Relaxed structures from a DFT study of these cases:
- MoCl5 adsorbed on a full inhibitor layer of butylsilane (bound by SiH3(nBu) + H* → SiC4H11* + H2; 2.7 per nm²) on amorphous Al2O3 with 7.2 OH per nm²
- the reaction O-[C4H11Si]* + MoCl5 → O-MoCl4* + [C4H11Si]Cl at a full inhibitor layer of butylsilane (bound by SiH3(nBu) + H* → SiC4H11* + H2; 2.7 per nm²) on amorphous Al2O3 with 7.2 OH per nm²
- the reaction MoCl5 → MoCl4* + Cl* at a full inhibitor layer of butylsilane (bound by SiH3(nBu) + H* → SiC4H11* + H2; 2.7 per nm²) on amorphous Al2O3 with 7.2 OH per nm²
- the reaction O-H* + MoCl5 → O-MoCl4* + HCl at a full inhibitor layer of butylsilane (bound by SiH3(nBu) + H* → SiC4H11* + H2; 2.7 per nm²) on amorphous Al2O3 with 7.2 OH per nm²
- MoCl5 adsorbed on a full inhibitor layer of butylsilane (bound by SiH3(nBu) + H* → SiC4H11* + H2; 2.7 per nm²), less one molecule per cell, on amorphous Al2O3 with 7.2 OH per nm²
- the reaction MoCl5 → MoCl4* + Cl* at a full inhibitor layer of butylsilane (bound by SiH3(nBu) + H* → SiC4H11* + H2; 2.7 per nm²), less one molecule per cell, on amorphous Al2O3 with 7.2 OH per nm²
- the reaction O-H* + MoCl5 → O-MoCl4* + HCl at a full inhibitor layer of butylsilane (bound by SiH3(nBu) + H* → SiC4H11* + H2; 2.7 per nm²), less one molecule per cell, on amorphous Al2O3 with 7.2 OH per nm²
- the reaction [C4H10Si]H* + MoCl5 → [C4H10Si]MoCl4* + HCl at a full inhibitor layer of butylsilane (bound by SiH3(nBu) + H* → SiC4H11* + H2; 2.7 per nm²), less one molecule per cell, on amorphous Al2O3 with 7.2 OH per nm²

They can include metastable forms and reference structures, such as a clean host or a free molecule. Learned potentials proposed many of the starting structures, and made any amorphous part.

A slab (Al36C12Cl5H44MoO61Si3, net moment 1 μB), relaxed in r2SCAN+rVV10 with the first 52 atoms held:
162
Lattice="10.3634 0 0 -0.0736 10.699 0 0 0 30" pbc="T T F"
H 0.559 4.656 6
H 9.607 0.713 6.199
H 5.632 10.403 6.731
O 0.467 5.129 6.829
O 9.748 10.666 6.761
H 9.216 6.821 7.071
O 5.081 10.394 7.52
H 5.85 3.325 7.611
H 1.074 0.032 7.696
O 8.667 6.339 7.703
O 9.895 2.857 7.856
O 7.309 9.059 7.923
O 7.394 1.112 8.008
O 5.21 2.731 8.013
O 2.407 3.369 8.13
Al 9.449 4.684 8.081
Al 1.776 5.05 8.104
O 2.843 6.349 8.106
Al 8.641 10.293 8.097
O 1.708 0.529 8.281
Al 1.059 2.227 8.485
Al 5.694 1.061 8.626
O 7.882 4.029 8.639
O 9.609 8.793 8.656
Al 8.473 2.212 8.85
Al 5.698 9.097 8.78
Al 8.071 7.672 8.858
O 3.776 9.044 9.201
Al 3.864 3.176 9.336
O 0.419 4.942 9.326
O 9.387 0.712 9.424
Al 3.141 7.388 9.432
O 4.031 1.361 9.509
O 6.329 7.542 9.528
Al 2.936 10.63 9.5
O 5.972 10.427 9.972
Al 6.879 4.149 10.114
O 0.801 2.328 10.245
O 5.134 4.168 10.174
Al 10.305 8.272 10.16
O 1.593 7.613 10.329
O 9.011 7.104 10.36
O 7.605 2.534 10.503
O 2.728 4.054 10.619
Al 0.226 0.58 10.739
O 4.096 6.629 10.674
Al 0.954 4.024 10.781
O 1.936 10.629 10.955
O 7.274 5.504 11.122
Al 5.875 6.843 11.183
O 9.971 9.604 11.252
Al 4.009 4.947 11.604
Al 5.883 10.123 11.641
Al 8.89 5.924 11.701
O 10.071 4.558 11.956
Al 8.011 1.815 12.092
Al 2 7.286 12.084
O 9.731 1.308 12.206
O 6.37 8.454 12.191
O 4.383 10.545 12.499
O 6.877 0.554 12.582
O 2.473 5.654 12.562
O 5.238 5.971 12.617
O 0.298 7.457 12.694
Al 2.548 10.403 12.691
O 4.485 3.599 12.807
Al 10.093 9.155 12.904
O 2.76 8.535 13.075
O 7.604 3.117 13.175
O 2.294 1.452 13.279
O 8.635 5.938 13.505
O 0.898 10.236 13.53
Al 0.382 1.22 13.724
Al 3.497 2.551 13.802
Al 6.008 3.345 13.795
Al 9.713 4.364 13.83
Al 7.072 8.524 13.868
Al 5.341 0.24 14.038
O 8.822 8.627 13.969
Al 2.262 5.405 14.297
Al 5.151 6.154 14.322
O 0.207 2.889 14.356
O 5.055 1.918 14.503
Al 9.977 7.064 14.459
O 0.564 5.534 14.555
H 1.613 3.347 14.828
O 2.572 3.722 14.797
O 6.51 7.154 14.794
O 6.59 9.992 14.79
O 9.416 0.821 14.933
O 6.045 4.725 14.918
O 3.506 6.558 14.852
Al 2.861 8.355 14.945
O 3.827 10.041 14.904
Al 7.655 5.631 15.089
O 1.019 8.057 15.232
O 8.656 4.171 15.351
Al 9.221 2.517 15.735
Al 7.996 10.687 15.682
O 8.86 6.769 15.932
H 3.794 10.207 15.86
O 7.605 1.653 16.239
H 8.492 7.613 16.246
H 0.887 8.205 16.18
H 1.881 1.197 16.295
H 6.84 2.044 16.673
O 3.156 8.46 16.706
O 8.354 9.505 16.881
O 10.183 2.459 17.179
H 4.915 6.709 17.416
Si 1.217 1.738 17.541
H 2.831 3.561 17.554
H 2.587 6.183 17.719
Si 3.582 7.302 17.763
Cl 5.843 3.562 18.179
H 10.299 8.516 18.158
Cl 5.382 0.413 18.3
C 2.409 2.928 18.343
Si 8.924 9.072 18.345
H 0.989 0.549 18.412
H 7.795 6.901 18.44
H 3.247 2.341 18.735
H 0.972 4.372 19.051
C 7.815 7.777 19.1
H 6.793 8.176 19.101
H 2.022 9.343 19.211
H 9.026 10.239 19.261
C 1.817 3.799 19.452
C 3.666 7.972 19.505
H 4.487 8.697 19.561
Mo 6.3 1.9 19.749
Cl 8.443 2.323 19.742
H 2.558 4.541 19.775
H 1.576 7.867 20.034
C 2.365 8.628 19.968
H 3.943 7.152 20.18
H 0.632 2.238 20.345
H 7.309 5.394 20.427
H 9.229 6.962 20.528
C 8.2 7.345 20.516
C 1.352 3.002 20.663
H 6.234 6.644 21.012
H 0.741 10.614 20.992
H 2.195 2.435 21.079
C 7.264 6.277 21.077
Cl 5.016 3.027 21.195
H 8.192 8.215 21.185
H 3.219 10.153 21.214
Cl 6.44 0.168 21.254
H 10.256 4.455 21.324
C 2.473 9.353 21.304
C 0.73 3.883 21.735
C 1.138 9.934 21.75
H 0.398 9.142 21.898
H 1.457 4.603 22.119
H 2.858 8.665 22.065
C 7.587 5.893 22.513
H 0.355 3.3 22.579
H 8.609 5.518 22.603
H 1.226 10.489 22.687
H 6.915 5.115 22.883
H 7.494 6.755 23.178

A slab (Al36C12Cl5H44MoO61Si3, net moment 1 μB), relaxed in r2SCAN+rVV10 with the first 52 atoms held:
162
Lattice="10.3634 0 0 -0.0736 10.699 0 0 0 30" pbc="T T F"
H 0.559 4.656 6
H 9.607 0.713 6.199
H 5.632 10.403 6.731
O 0.467 5.129 6.829
O 9.748 10.666 6.761
H 9.216 6.821 7.071
O 5.081 10.394 7.52
H 5.85 3.325 7.611
H 1.074 0.032 7.696
O 8.667 6.339 7.703
O 9.895 2.857 7.856
O 7.309 9.059 7.923
O 7.394 1.112 8.008
O 5.21 2.731 8.013
O 2.407 3.369 8.13
Al 9.449 4.684 8.081
Al 1.776 5.05 8.104
O 2.843 6.349 8.106
Al 8.641 10.293 8.097
O 1.708 0.529 8.281
Al 1.059 2.227 8.485
Al 5.694 1.061 8.626
O 7.882 4.029 8.639
O 9.609 8.793 8.656
Al 8.473 2.212 8.85
Al 5.698 9.097 8.78
Al 8.071 7.672 8.858
O 3.776 9.044 9.201
Al 3.864 3.176 9.336
O 0.419 4.942 9.326
O 9.387 0.712 9.424
Al 3.141 7.388 9.432
O 4.031 1.361 9.509
O 6.329 7.542 9.528
Al 2.936 10.63 9.5
O 5.972 10.427 9.972
Al 6.879 4.149 10.114
O 0.801 2.328 10.245
O 5.134 4.168 10.174
Al 10.305 8.272 10.16
O 1.593 7.613 10.329
O 9.011 7.104 10.36
O 7.605 2.534 10.503
O 2.728 4.054 10.619
Al 0.226 0.58 10.739
O 4.096 6.629 10.674
Al 0.954 4.024 10.781
O 1.936 10.629 10.955
O 7.274 5.504 11.122
Al 5.875 6.843 11.183
O 9.971 9.604 11.252
Al 4.009 4.947 11.604
Al 5.893 10.107 11.641
Al 8.886 5.94 11.704
O 10.06 4.552 11.953
Al 8.011 1.81 12.086
Al 1.985 7.271 12.082
O 9.742 1.323 12.225
O 6.383 8.441 12.208
O 4.385 10.522 12.485
O 6.887 0.544 12.575
O 2.475 5.652 12.562
O 5.234 5.969 12.618
O 0.264 7.431 12.661
Al 2.549 10.387 12.69
O 4.505 3.565 12.759
Al 10.085 9.131 12.9
O 2.729 8.53 13.068
O 7.613 3.103 13.179
O 2.294 1.429 13.293
O 8.613 5.938 13.51
O 0.875 10.221 13.544
Al 0.405 1.201 13.726
Al 3.48 2.581 13.805
Al 5.999 3.321 13.773
Al 9.708 4.386 13.797
Al 7.07 8.5 13.903
Al 5.329 0.231 14.025
O 8.823 8.615 13.987
Al 2.279 5.37 14.306
Al 5.141 6.137 14.323
O 0.298 2.912 14.37
O 5.044 1.904 14.487
O 0.564 5.529 14.531
Al 9.955 7.055 14.451
H 1.287 3.262 14.644
O 2.592 3.732 14.761
O 6.504 7.127 14.821
O 6.592 9.994 14.786
O 6.041 4.698 14.899
O 3.504 6.571 14.867
Al 2.837 8.328 14.945
O 3.843 10.006 14.885
O 9.403 0.907 14.965
Al 7.632 5.602 15.12
O 0.991 8.038 15.193
O 8.696 4.138 15.299
Al 8.041 0.014 15.681
Al 9.134 2.519 15.796
H 3.804 10.146 15.845
O 8.87 6.713 15.932
H 1.564 1.455 16.068
H 0.816 8.286 16.117
O 7.53 1.682 16.227
H 9.347 6.274 16.653
O 3.024 8.549 16.697
H 6.88 1.994 16.86
O 8.333 9.698 16.982
Si 1.304 2.022 17.425
O 10.045 2.515 17.383
H 2.118 3.248 17.587
H 4.824 6.148 17.574
H 0.072 8.424 17.659
Cl 7.32 4.468 17.894
H 3.195 5.609 17.907
Si 3.48 8.062 18.17
Si 9.197 9.085 18.192
H 1.77 10.455 18.162
Cl 0.114 5.319 18.259
C 3.99 6.268 18.28
H 3.994 0.735 18.603
H 7.528 7.362 18.588
H 4.653 8.875 18.631
C 1.82 0.729 18.662
Mo 9.175 3.623 19.146
H 2.37 8.344 19.122
H 9.67 10.186 19.067
C 8.234 7.886 19.242
C 3.191 1.058 19.279
H 3.314 2.141 19.394
H 1.076 0.636 19.451
Cl 8.015 1.707 19.468
H 5.243 5.082 19.573
H 8.93 7.129 19.621
C 4.441 5.816 19.684
H 2.84 4.418 19.956
H 7.005 9.459 20.097
H 4.89 6.657 20.231
H 1.726 6.63 20.317
C 7.516 8.545 20.426
Cl 0.564 2.987 20.477
C 3.346 5.19 20.547
H 5.552 0.32 20.604
C 3.392 0.41 20.646
H 3.183 10.027 20.561
H 6.724 7.885 20.797
Cl 8.36 4.811 20.888
C 2.311 6.158 21.106
C 4.757 0.722 21.237
H 9.292 9.482 21.21
H 2.602 0.769 21.315
H 4.914 1.801 21.323
H 3.825 4.667 21.382
C 8.461 8.871 21.578
H 2.794 6.956 21.678
H 1.615 5.644 21.772
H 8.908 7.936 21.935
H 4.875 0.284 22.23
H 7.378 10.559 22.4
C 7.768 9.592 22.725
H 6.924 9.008 23.103
H 8.45 9.77 23.558

A slab (Al36C12Cl5H44MoO61Si3, net moment 1 μB), relaxed in r2SCAN+rVV10 with the first 52 atoms held:
162
Lattice="10.3634 0 0 -0.0736 10.699 0 0 0 30" pbc="T T F"
H 0.559 4.656 6
H 9.607 0.713 6.199
H 5.632 10.403 6.731
O 0.467 5.129 6.829
O 9.748 10.666 6.761
H 9.216 6.821 7.071
O 5.081 10.394 7.52
H 5.85 3.325 7.611
H 1.074 0.032 7.696
O 8.667 6.339 7.703
O 9.895 2.857 7.856
O 7.309 9.059 7.923
O 7.394 1.112 8.008
O 5.21 2.731 8.013
O 2.407 3.369 8.13
Al 9.449 4.684 8.081
Al 1.776 5.05 8.104
O 2.843 6.349 8.106
Al 8.641 10.293 8.097
O 1.708 0.529 8.281
Al 1.059 2.227 8.485
Al 5.694 1.061 8.626
O 7.882 4.029 8.639
O 9.609 8.793 8.656
Al 8.473 2.212 8.85
Al 5.698 9.097 8.78
Al 8.071 7.672 8.858
O 3.776 9.044 9.201
Al 3.864 3.176 9.336
O 0.419 4.942 9.326
O 9.387 0.712 9.424
Al 3.141 7.388 9.432
O 4.031 1.361 9.509
O 6.329 7.542 9.528
Al 2.936 10.63 9.5
O 5.972 10.427 9.972
Al 6.879 4.149 10.114
O 0.801 2.328 10.245
O 5.134 4.168 10.174
Al 10.305 8.272 10.16
O 1.593 7.613 10.329
O 9.011 7.104 10.36
O 7.605 2.534 10.503
O 2.728 4.054 10.619
Al 0.226 0.58 10.739
O 4.096 6.629 10.674
Al 0.954 4.024 10.781
O 1.936 10.629 10.955
O 7.274 5.504 11.122
Al 5.875 6.843 11.183
O 9.971 9.604 11.252
Al 4.009 4.947 11.604
Al 5.894 10.102 11.639
Al 8.886 5.942 11.705
O 10.059 4.555 11.953
Al 8.009 1.807 12.088
Al 1.983 7.271 12.084
O 9.742 1.325 12.216
O 6.388 8.439 12.207
O 4.386 10.516 12.479
O 6.887 0.536 12.58
O 2.474 5.653 12.562
O 5.234 5.972 12.622
O 0.262 7.43 12.665
Al 2.549 10.387 12.694
O 4.507 3.569 12.751
Al 10.081 9.13 12.901
O 2.723 8.529 13.072
O 7.61 3.105 13.176
O 2.29 1.43 13.284
O 8.613 5.941 13.511
O 0.869 10.221 13.545
Al 0.394 1.199 13.723
Al 3.478 2.582 13.788
Al 5.996 3.326 13.769
Al 9.706 4.389 13.795
Al 7.071 8.499 13.903
Al 5.336 0.228 14.017
O 8.822 8.61 13.993
Al 2.28 5.369 14.307
Al 5.136 6.139 14.328
O 0.295 2.911 14.357
O 5.046 1.903 14.461
O 0.564 5.526 14.534
Al 9.957 7.056 14.46
H 1.258 3.252 14.642
O 2.61 3.734 14.76
O 6.506 7.126 14.822
O 6.589 9.984 14.799
O 9.345 0.926 14.912
O 6.038 4.699 14.905
O 3.501 6.575 14.872
O 3.834 10.013 14.871
Al 2.831 8.335 14.951
Al 7.629 5.606 15.112
O 0.986 8.04 15.203
O 8.683 4.14 15.294
Al 8.042 0.005 15.691
Al 9.087 2.516 15.78
H 3.77 10.199 15.822
O 8.875 6.696 15.948
H 1.388 1.086 15.974
H 0.822 8.283 16.131
O 7.506 1.668 16.25
H 4.222 1.471 16.639
H 9.355 6.245 16.657
O 3.003 8.563 16.701
H 6.913 1.926 16.961
O 8.43 9.723 16.987
H 2.931 3.368 17.067
Si 1.175 1.64 17.348
O 10.082 2.49 17.299
C 3.824 1.467 17.657
H 5.063 6.314 17.664
H 3.399 0.465 17.832
C 2.733 2.55 17.76
H 0.057 8.344 17.757
H 3.426 5.714 17.855
Cl 7.461 4.429 18.018
H 1.025 0.48 18.243
Si 3.571 8.168 18.16
Si 9.191 9.055 18.244
Cl 0.278 5.193 18.348
C 4.165 6.397 18.292
H 5.712 0.843 18.425
H 5.466 2.6 18.47
H 4.738 9.045 18.507
C 4.98 1.63 18.64
H 2.682 2.961 18.767
H 8.192 6.895 18.931
H 7.067 8.227 19.092
Mo 9.33 3.48 19.173
H 2.525 8.452 19.187
H 9.683 10.105 19.174
C 8.109 7.934 19.27
Cl 8.15 1.575 19.431
H 5.159 5.101 19.722
C 4.488 5.968 19.732
H 2.716 4.799 20.045
C 4.568 1.515 20.101
H 5.047 6.761 20.248
H 4.074 0.558 20.288
H 3.879 2.311 20.392
Cl 0.702 2.61 20.414
C 3.247 5.617 20.547
H 0.209 8.395 20.545
H 2.551 6.463 20.552
H 10.141 6.705 20.645
H 5.436 1.582 20.759
C 8.455 8.036 20.762
Cl 8.596 4.553 21.018
C 9.91 7.691 21.064
H 8.256 9.057 21.112
H 7.799 7.38 21.345
H 4.263 4.36 21.992
C 3.575 5.209 21.976
H 2.678 4.922 22.527
H 4.054 6.029 22.517
C 10.228 7.699 22.551
H 0.909 7.446 22.739
H 10.038 8.684 22.986
H 9.607 6.976 23.085

A slab (Al36C12H44O61Si3), relaxed in r2SCAN+rVV10 with the first 52 atoms held:
156
Lattice="10.3634 0 0 -0.0736 10.699 0 0 0 32.5" pbc="T T F"
H 0.559 4.656 6
H 9.607 0.713 6.199
H 5.632 10.403 6.731
O 0.467 5.129 6.829
O 9.748 10.666 6.761
H 9.216 6.821 7.071
O 5.081 10.394 7.52
H 5.85 3.325 7.611
H 1.074 0.032 7.696
O 8.667 6.339 7.703
O 9.895 2.857 7.856
O 7.309 9.059 7.923
O 7.394 1.112 8.008
O 5.21 2.731 8.013
O 2.407 3.369 8.13
Al 9.449 4.684 8.081
Al 1.776 5.05 8.104
O 2.843 6.349 8.106
Al 8.641 10.293 8.097
O 1.708 0.529 8.281
Al 1.059 2.227 8.485
Al 5.694 1.061 8.626
O 7.882 4.029 8.639
O 9.609 8.793 8.656
Al 8.473 2.212 8.85
Al 5.698 9.097 8.78
Al 8.071 7.672 8.858
O 3.776 9.044 9.201
Al 3.864 3.176 9.336
O 0.419 4.942 9.326
O 9.387 0.712 9.424
Al 3.141 7.388 9.432
O 4.031 1.361 9.509
O 6.329 7.542 9.528
Al 2.936 10.63 9.5
O 5.972 10.427 9.972
Al 6.879 4.149 10.114
O 0.801 2.328 10.245
O 5.134 4.168 10.174
Al 10.305 8.272 10.16
O 1.593 7.613 10.329
O 9.011 7.104 10.36
O 7.605 2.534 10.503
O 2.728 4.054 10.619
Al 0.226 0.58 10.739
O 4.096 6.629 10.674
Al 0.954 4.024 10.781
O 1.936 10.629 10.955
O 7.274 5.504 11.122
Al 5.875 6.843 11.183
O 9.971 9.604 11.252
Al 4.009 4.947 11.604
Al 5.894 10.115 11.641
Al 8.889 5.933 11.692
O 10.056 4.552 11.949
Al 8.015 1.818 12.094
Al 1.99 7.269 12.082
O 9.742 1.322 12.213
O 6.382 8.45 12.21
O 4.389 10.525 12.483
O 6.881 0.557 12.58
O 2.477 5.651 12.57
O 5.237 5.973 12.622
O 0.269 7.43 12.664
Al 2.554 10.397 12.692
O 4.505 3.572 12.769
Al 10.086 9.132 12.9
O 2.731 8.532 13.065
O 7.622 3.126 13.183
O 2.297 1.438 13.282
O 8.611 5.93 13.498
O 0.878 10.221 13.539
Al 0.397 1.196 13.722
Al 3.474 2.588 13.821
Al 5.999 3.328 13.781
Al 9.684 4.376 13.8
Al 7.072 8.519 13.902
Al 5.339 0.24 14.023
O 8.825 8.599 13.983
O 0.29 2.917 14.321
Al 2.275 5.362 14.315
Al 5.129 6.148 14.325
Al 9.963 7.055 14.441
O 5.051 1.91 14.49
O 0.553 5.52 14.533
H 1.232 3.252 14.648
O 2.612 3.738 14.798
O 6.506 7.135 14.81
O 6.6 10.005 14.799
O 9.349 0.921 14.9
O 6.038 4.711 14.914
O 3.495 6.583 14.873
Al 2.825 8.344 14.937
O 3.841 10.014 14.869
Al 7.63 5.616 15.06
O 0.98 8.041 15.196
O 8.666 4.147 15.345
Al 8.053 0.024 15.706
Al 9.16 2.517 15.818
H 3.755 10.211 15.816
O 8.878 6.688 15.93
H 1.677 1.04 15.967
H 0.82 8.302 16.117
O 7.564 1.679 16.315
H 9.367 6.192 16.598
O 2.974 8.577 16.692
H 4.153 1.298 16.95
H 6.957 1.907 17.024
O 8.391 9.698 16.985
O 10.269 2.469 17.144
Si 1.209 1.524 17.319
H 2.87 3.315 17.588
H 5.014 6.216 17.57
H 3.353 5.735 17.843
H -0.035 8.284 17.842
C 3.913 1.457 18.008
H 7.368 7.039 17.97
H 0.905 0.289 18.093
C 2.682 2.365 18.097
Si 3.667 8.184 18.091
H 5.457 2.943 18.239
C 4.152 6.378 18.229
Si 8.999 8.87 18.224
H 8.801 4.953 18.299
H 4.919 8.984 18.298
H 3.679 0.473 18.431
H 5.981 1.269 18.542
H 10.197 5.995 18.574
C 5.167 1.989 18.704
C 7.838 7.53 18.828
H 2.448 2.595 19.141
C 9.37 5.478 19.078
H 2.758 8.541 19.219
H 7.026 8.056 19.342
H 9.274 9.765 19.382
H 0.234 3.75 19.531
H 5.174 5.13 19.694
C 4.493 5.99 19.676
C 8.467 6.497 19.77
C 9.943 4.453 20.045
H 2.777 4.766 20.072
C 5.004 2.179 20.205
H 5.04 6.805 20.169
H 7.679 5.951 20.3
H 4.237 2.919 20.433
H 2.524 6.463 20.408
H 9.145 3.879 20.52
C 3.255 5.654 20.502
H 9.047 7.006 20.549
H 4.716 1.239 20.681
H 5.935 2.516 20.665
H 0.153 4.942 20.836
C 3.575 5.419 21.971
H 4.323 4.63 22.091
H 3.979 6.325 22.43
H 2.689 5.124 22.537

A slab (Al36C12H44O61Si3), relaxed in r2SCAN+rVV10 with the first 52 atoms held:
156
Lattice="10.3634 0 0 -0.0736 10.699 0 0 0 32.5" pbc="T T F"
H 0.559 4.656 6
H 9.607 0.713 6.199
H 5.632 10.403 6.731
O 0.467 5.129 6.829
O 9.748 10.666 6.761
H 9.216 6.821 7.071
O 5.081 10.394 7.52
H 5.85 3.325 7.611
H 1.074 0.032 7.696
O 8.667 6.339 7.703
O 9.895 2.857 7.856
O 7.309 9.059 7.923
O 7.394 1.112 8.008
O 5.21 2.731 8.013
O 2.407 3.369 8.13
Al 9.449 4.684 8.081
Al 1.776 5.05 8.104
O 2.843 6.349 8.106
Al 8.641 10.293 8.097
O 1.708 0.529 8.281
Al 1.059 2.227 8.485
Al 5.694 1.061 8.626
O 7.882 4.029 8.639
O 9.609 8.793 8.656
Al 8.473 2.212 8.85
Al 5.698 9.097 8.78
Al 8.071 7.672 8.858
O 3.776 9.044 9.201
Al 3.864 3.176 9.336
O 0.419 4.942 9.326
O 9.387 0.712 9.424
Al 3.141 7.388 9.432
O 4.031 1.361 9.509
O 6.329 7.542 9.528
Al 2.936 10.63 9.5
O 5.972 10.427 9.972
Al 6.879 4.149 10.114
O 0.801 2.328 10.245
O 5.134 4.168 10.174
Al 10.305 8.272 10.16
O 1.593 7.613 10.329
O 9.011 7.104 10.36
O 7.605 2.534 10.503
O 2.728 4.054 10.619
Al 0.226 0.58 10.739
O 4.096 6.629 10.674
Al 0.954 4.024 10.781
O 1.936 10.629 10.955
O 7.274 5.504 11.122
Al 5.875 6.843 11.183
O 9.971 9.604 11.252
Al 4.009 4.947 11.604
Al 5.895 10.12 11.64
Al 8.888 5.933 11.701
O 10.051 4.548 11.951
Al 8.017 1.819 12.089
Al 1.987 7.271 12.085
O 9.743 1.326 12.206
O 6.375 8.447 12.193
O 4.391 10.525 12.486
O 6.888 0.557 12.58
O 2.471 5.652 12.564
O 5.237 5.971 12.621
O 0.266 7.433 12.674
Al 2.556 10.392 12.701
O 4.515 3.568 12.763
Al 10.083 9.133 12.899
O 2.735 8.528 13.072
O 7.636 3.124 13.187
O 2.296 1.436 13.292
O 8.603 5.926 13.514
O 0.879 10.219 13.539
Al 0.398 1.199 13.704
Al 3.479 2.591 13.813
Al 6.009 3.333 13.779
Al 9.662 4.363 13.806
Al 7.055 8.505 13.875
Al 5.324 0.243 14.03
O 8.805 8.628 13.968
O 0.285 2.908 14.335
Al 2.259 5.368 14.311
Al 5.127 6.141 14.325
O 5.055 1.916 14.496
O 0.538 5.509 14.527
Al 9.962 7.042 14.455
H 1.237 3.255 14.638
O 2.6 3.74 14.768
O 6.487 7.145 14.815
O 6.576 9.988 14.786
O 9.372 0.905 14.891
O 6.042 4.712 14.914
O 3.493 6.574 14.865
Al 2.825 8.337 14.947
O 3.779 10.057 14.868
Al 7.637 5.621 15.112
O 0.982 8.033 15.204
O 8.66 4.137 15.359
Al 8.008 10.668 15.645
Al 9.179 2.501 15.824
H 3.616 10.386 15.765
O 8.861 6.748 15.936
H 0.889 8.178 16.158
O 7.61 1.589 16.344
H 8.532 7.587 16.307
H 1.993 1.211 16.425
O 2.961 8.495 16.704
O 8.44 9.489 16.822
H 6.977 1.842 17.019
O 10.244 2.438 17.171
H 3.186 3.583 17.179
H 0.977 4.879 17.337
H 4.654 5.95 17.317
H 6.044 8.069 17.365
H 5.846 3.668 17.454
Si 1.379 1.978 17.577
H 7.175 5.819 17.568
C 2.469 3.451 17.994
Si 3.82 8.832 18.022
H 4.265 10.274 17.967
C 1.649 4.732 18.192
H 2.309 5.609 18.217
C 5.173 6.283 18.225
C 5.371 7.801 18.192
H 0.153 9.181 18.274
Si 9.033 9.361 18.343
C 6.322 4.006 18.381
C 6.485 5.519 18.371
H 7.294 3.513 18.491
H 1.321 1.012 18.709
H 9.607 5.992 18.742
H 8.963 1.042 18.828
H 3.05 3.234 18.898
H 8.463 8.115 18.914
H 4.512 6.007 19.055
H 5.885 8.127 19.107
H 5.69 3.687 19.213
H 2.974 8.678 19.24
H 6.992 5.845 19.286
C 8.683 0.146 19.394
H 7.591 0.176 19.511
H 0.195 3.799 19.473
C 0.815 4.703 19.467
C 10.289 5.929 19.594
H 0.521 6.846 19.602
H 1.483 4.625 20.333
H 9.688 5.911 20.506
H 0.08 0.237 20.64
C 9.358 0.17 20.771
H 9.336 8.747 21.158
H 9.064 1.081 21.307
C 8.963 9.658 21.641
H 7.875 9.539 21.709
C 9.561 9.771 23.036
H 0.284 9.876 22.986
H 9.339 8.892 23.642
H 9.169 10.646 23.559
